Hexagonal La2HfN2Se2 from first principles

La2HfN2Se2 was built from La2ZrN2S2 (P-6m2; itself a randomly generated crystal) by replacing Zr by Sn, then replacing Sn by Hf, then replacing S by Se.

VASP relaxed the cell in r2SCAN, with PBE PAW potentials (N, Se, La, Hf_pv), a 520 eV cutoff, Gaussian smearing of 0.1 eV. A copy was also relaxed with PBE (VASP) and the machine-learned potential MACE-MPA-0.

Computing times, on virtual CPUs of a shared server
Method | k-points | One run
r2SCAN (VASP) | 11×11×3 | 4.6 min on 2 CPUs
PBE (VASP) | 11×11×3 | 2.8 min on 1 CPU
r2SCAN+rVV10 (VASP) | 11×11×3 | 8 min on 1 CPU
MACE-MPA-0 | n/a | under 1 s on 1 CPU
One run is the wall time to compute the 7-atom cell from scratch, at fixed geometry with those k-points, plus any analysis of its bands, orbitals and charges, which differs between methods.

A machine-learned potential finds that this structure, once disturbed, distorts and gains at least 37 meV per atom.

Property | Method and value
Band gap (eV) | r2SCAN gives 0.27, PBE gives 0.05
Formation energy (eV/atom) | r2SCAN gives −1.533, PBE gives −1.277, MACE-MPA-0 gives −1.251
Volume per atom (Å³) | r2SCAN gives 21.33, PBE gives 21.55, MACE-MPA-0 gives 21.30

The r2SCAN gap is so narrow that the bands may be crossed or inverted. The hybrid PBE0@PBE in the program GPAW has no result, as it needs a gap in the underlying bands, and they have none.

At 0 K, MACE-MPA-0 finds a vibration that is very soft or unstable.

The crystal is hexagonal, P-6m2 (No. 187), with a = 3.716 Å, c = 12.488 Å. Its sites are N 1e (2/3, 1/3, 0), 1d (1/3, 2/3, 1/2); Se 2i (2/3, 1/3, 0.2832); Hf 1f (2/3, 1/3, 1/2); La 2g (0, 0, 0.1255). Hf has 3 N at 2.15 and 2 Se at 2.71 Å.